Relaxed structures: CaZr on amorphous HfSiO4

The learned potential PET-MAD made the oxide and the electrode by melting and quenching. DFT then relaxed the atoms toward forces of 0.1 eV/Å.

A periodic stack of oxide and electrode (Ca18Hf19O76Si19Zr18), relaxed in r2SCAN:
150
Lattice="10.5 0 0 0 10.5 0 0 0 24.6833" pbc="T T T"
Si 9.308 6.786 0.021
O 6.022 0.982 0.239
O 1.52 2.006 0.345
Hf 5.748 3.141 0.264
O 9.014 8.395 0.316
O 9.174 0.932 0.389
O 3.658 -0.001 0.527
Si 3.909 5.371 0.636
O 5.708 8.883 0.721
O 5.192 6.276 1.058
O 1.936 8.27 1.057
Si 5.159 10.373 1.085
Hf 1.792 0.1 1.172
O 3.911 3.781 1.244
O 8.911 6.146 1.492
Si 5.523 7.644 1.78
O 0.16 3.956 1.907
O 2.688 5.75 1.889
Si 9.198 0.826 1.982
O 6.559 3.823 2.132
Hf 2.043 3.492 2.191
O 0.104 0.167 2.516
Hf 8.646 8.237 2.52
O 8.109 10.19 2.465
O 6.868 7.545 2.638
O 5.248 0.146 2.68
O 2.213 1.564 2.729
Hf 8.926 4.312 2.673
O 4.28 8.032 2.745
O 8.772 2.198 2.753
Hf 2.271 7.406 2.969
O 2.442 9.505 3.293
O 0.234 7.757 3.383
Si 5.938 4.161 3.653
Ca 6.911 1.299 3.793
O 5.054 5.533 3.765
O 2.185 4.029 4.068
O 9.839 5.084 4.229
Hf 4.386 9.648 4.236
O 5.243 2.826 4.251
Hf 1.405 0.542 4.369
O 7.344 4.394 4.461
O 8.625 8.363 4.58
O 2.999 6.853 4.872
Si 10.197 8.239 4.901
Si 4.617 6.509 5.022
O 5.267 8.016 5.156
O 5.758 0.211 5.348
O 3.207 0.483 5.282
O 0.83 2.178 5.334
O 0.399 9.592 5.379
Si 1.795 3.474 5.534
Si 10.091 5.406 5.769
O 0.054 7.004 5.924
Hf 4.623 1.847 6.179
O 0.959 4.681 6.324
O 5.108 5.682 6.331
O 3.099 3.114 6.406
Hf 6.839 4.73 6.713
O 8.851 5.175 6.759
Ca 6.593 9.034 6.783
O 6.254 2.885 6.886
Ca 2.045 6.883 7.247
Ca 10.17 10.237 8.756
Ca 8.987 6.275 9.008
Ca 6.826 2.172 9.067
Ca 3.538 10.104 9.123
Ca 5.139 6.222 9.691
Ca 2.357 3.469 10.272
Zr 6.623 9.201 10.524
Zr 1.151 8.102 10.797
Zr 7.567 4.542 11.528
Zr 8.727 0.298 11.651
Zr 5.239 1.238 11.718
Zr 1.406 0.435 12.107
Zr 9.937 2.82 12.185
Zr 0.22 5.724 12.214
Zr 8.768 7.681 12.16
Zr 3.944 9.062 12.503
Zr 3.001 6.22 12.588
Zr 4.93 4.101 12.671
Zr 6.088 6.882 12.8
Zr 6.648 9.886 13.612
Zr 7.325 2.296 13.739
Zr 0.958 8.445 13.693
Ca 1.76 3.358 14.201
Zr 9.831 0.607 14.33
Zr 4.024 1.106 14.3
Ca 8.527 5.361 14.721
Ca 4.484 8.215 15.614
Ca 4.898 4.739 16.014
Ca 1.359 6.116 16.217
Si 3.013 2.616 16.773
Ca 2.038 10.307 16.901
Ca 6.128 1.305 16.951
Ca 10.212 2.687 17.285
O 4.392 3.196 17.76
O 1.961 1.972 18.062
Si 3.458 6.978 18.107
O 3.48 8.678 18.166
O 1.961 6.422 18.768
O 4.625 0.761 18.932
O 6.986 2.511 18.926
O 4.592 6.602 19.267
O 9.974 1.936 19.52
Hf 5.038 2.608 19.583
O 1.105 4.091 19.812
Hf 3.979 9.688 19.916
Hf 1.472 2.085 20.022
Si 1.283 5.642 20.048
Ca 10.254 8.97 19.976
O 1.871 0.076 20.177
O 8.177 10.365 20.156
Hf 8.192 1.883 20.368
O 10.371 6.368 20.442
O 5.854 9.048 20.448
Si 5.31 6.051 20.585
O 6.894 6.098 20.559
O 2.623 8.304 20.741
O 3.329 2.599 20.825
O 4.985 4.465 20.76
Si 7.34 9.264 21.029
O 8.423 8.06 21.129
O 6.156 1.658 21.227
O 2.299 5.791 21.386
Hf 8.625 6.032 21.438
O 8.501 3.851 21.601
Si 2.997 7.209 21.832
O 4.575 6.796 21.888
O 3.909 10.289 22
O 1.168 1.634 22.305
Hf 1.678 10.073 22.284
Hf 3.769 3.895 22.381
O 8.657 1.488 22.497
O 7.199 9.801 22.613
Hf 5.501 0.625 22.728
Si 8.675 3.038 23.038
O 2.255 8.065 23.076
O 4.62 2.334 23.337
O 2.08 3.854 23.313
O 8.553 6.22 23.4
Hf 9.19 10.152 23.545
Si 1.07 2.649 23.6
O 10.105 3.347 23.694
O 4.88 4.7 23.953
O 7.48 3.358 24.064
O 0.758 10.059 24.124
O 2.979 6.164 24.217
O 0.389 6.597 24.385
Si 1.833 7.275 24.474

A periodic stack of oxide and electrode (Ca18Hf19O76Si19Zr18), relaxed in r2SCAN:
150
Lattice="10.5 0 0 0 10.5 0 0 0 25.328" pbc="T T T"
O 3.867 9.454 0.027
Si 6.112 6.629 0.17
O 1.39 2.882 0.388
O 8.961 3.505 0.437
O 6.795 5.228 0.372
Si 8.503 8.473 0.687
O 8.094 10.075 0.667
O 1.116 10.42 0.812
O 3.637 1.421 0.865
Hf 10.47 4.351 1.251
O 6.815 1.867 1.452
O 5.187 6.958 1.491
O 2.418 7.7 1.463
Hf 7.425 3.866 1.639
Si 7.274 0.345 1.813
Hf 1.65 1.508 1.856
Hf 4.36 8.836 1.994
O 5.776 10.265 2.091
O 8.602 7.944 2.197
O 5.319 4.09 2.314
Hf 4.84 2.136 2.428
O 8.785 5.043 2.462
O 0.461 6.075 2.525
O 0.099 2.759 2.604
Si 1.77 6.963 2.777
O 3.006 10.074 2.935
O 2.938 2.668 3.017
O 8.226 0.268 3.159
Hf 4.979 5.913 3.545
O 2.954 6.104 3.469
Hf 8.944 6.613 3.641
O 1.155 8.256 3.634
O 0.846 0.543 3.712
O 7.432 3.138 3.757
O 4.932 8.103 3.75
Si 1.804 9.744 3.974
O 6.932 6.454 4.083
O 4.842 1.597 4.306
Hf 10.139 2.162 4.482
Si 8.255 10.049 4.624
O 5.15 4.171 4.907
O 8.604 8.458 4.867
Hf 3.275 3.001 5.069
Si 6.682 3.471 5.14
O 1.201 3.13 5.197
O 6.745 10.048 5.217
O 9.724 5.556 5.303
O 9.313 0.421 5.496
Hf 6.323 7.964 5.495
O 2.13 9.587 5.548
O 4.638 6.651 5.673
O 9.117 3.046 5.93
O 7.301 4.682 6.096
Hf 5.158 0.653 6.182
O 6.485 2.245 6.213
Hf 3.188 7.961 6.3
Hf 1.103 5.116 6.363
O 3.427 1.631 6.471
O 3.003 4.384 6.545
O 4.83 9.171 6.545
Si 8.93 4.606 6.607
Ca 0.008 9.108 6.659
O 1.441 7.098 6.752
Ca 5.266 5.188 7.292
O 6.759 7.263 7.276
Ca 8.305 1.589 7.517
Ca 2.317 2.57 8.242
Zr 8.31 6.794 8.732
Ca 5.347 8.644 8.824
Zr 10.282 4.539 8.989
Zr 1.227 7.089 8.995
Zr 9.14 9.208 9.916
Zr 1.694 9.961 9.938
Ca 5.462 1.625 10.005
Zr 9.958 1.643 10.42
Zr 8.038 4.233 10.768
Ca 4.147 4.871 11.205
Zr 9.746 6.745 11.463
Zr 6.821 7.229 11.485
Zr 2.061 1.771 11.775
Zr 7.616 0.198 11.956
Zr 0.579 4.366 12.166
Ca 2.306 7.683 12.526
Zr 10.43 10.076 12.551
Zr 6.619 2.748 13.228
Ca 4.68 10.252 13.257
Zr 9.84 2.329 13.575
Zr 8.155 5.292 13.554
Zr 8.226 8.233 13.75
Ca 3.122 3.19 14.656
Zr 7.928 0.434 14.781
Ca 5.186 6.616 14.881
Ca 0.327 6.13 15.351
Ca 0.978 10.352 15.692
Ca 7.516 3.554 16.421
Ca 4.938 10.474 17.083
Ca 8.048 7.756 17.339
O 0.932 4.75 18.148
O 8.804 3.988 18.434
Si 9.846 5.372 18.431
Ca 2.112 7.988 18.446
O 6.279 3.438 18.901
O 7.876 9.432 18.938
O 5.799 0.708 19.041
O 3.437 3.826 18.977
Ca 5.229 5.565 18.954
O 6.962 6.924 19.229
Si 1.991 4.466 19.35
O 8.215 1.656 19.455
Si 7.805 3.232 19.481
Si 7.295 0.325 19.554
Hf 4.65 2.45 19.929
O 2.429 5.993 19.901
O 9.911 5.652 20.072
O 1.214 3.574 20.447
Hf 7.481 8.139 20.617
O 1.999 8.375 20.725
O 7.848 3.821 20.957
O 7.259 10.227 21.111
Si 2.262 6.886 21.304
O 9.184 7.698 21.448
O 1.006 1.1 21.483
O 5.72 1.755 21.544
O 3.961 10.123 21.508
O 3.26 2.484 21.554
Si 9.895 6.235 21.578
Si 1.612 2.583 21.673
O 6.436 5.995 21.817
O 3.748 6.73 21.997
O 0.96 6.29 22.073
O 5.935 8.335 22.142
Hf 2.09 10.051 22.098
Si 7.467 4.725 22.232
Hf 5.622 10.442 22.331
O 8.916 5.39 22.594
Si 5.263 6.903 22.57
Hf 4.843 3.034 22.972
O 1.142 3.286 23.051
O 6.602 3.89 23.291
O 1.644 8.675 23.421
O 2.623 0.674 23.751
O 5.141 1.015 24.032
O 3.422 3.861 24.126
O 5.191 6.669 24.147
Si 1.822 3.85 24.423
Si 3.772 0.491 24.846
O 1.08 5.164 25.034
O 7.224 7.796 25.259
O 9.911 8.218 25.284
Hf 1.313 8.692 25.319
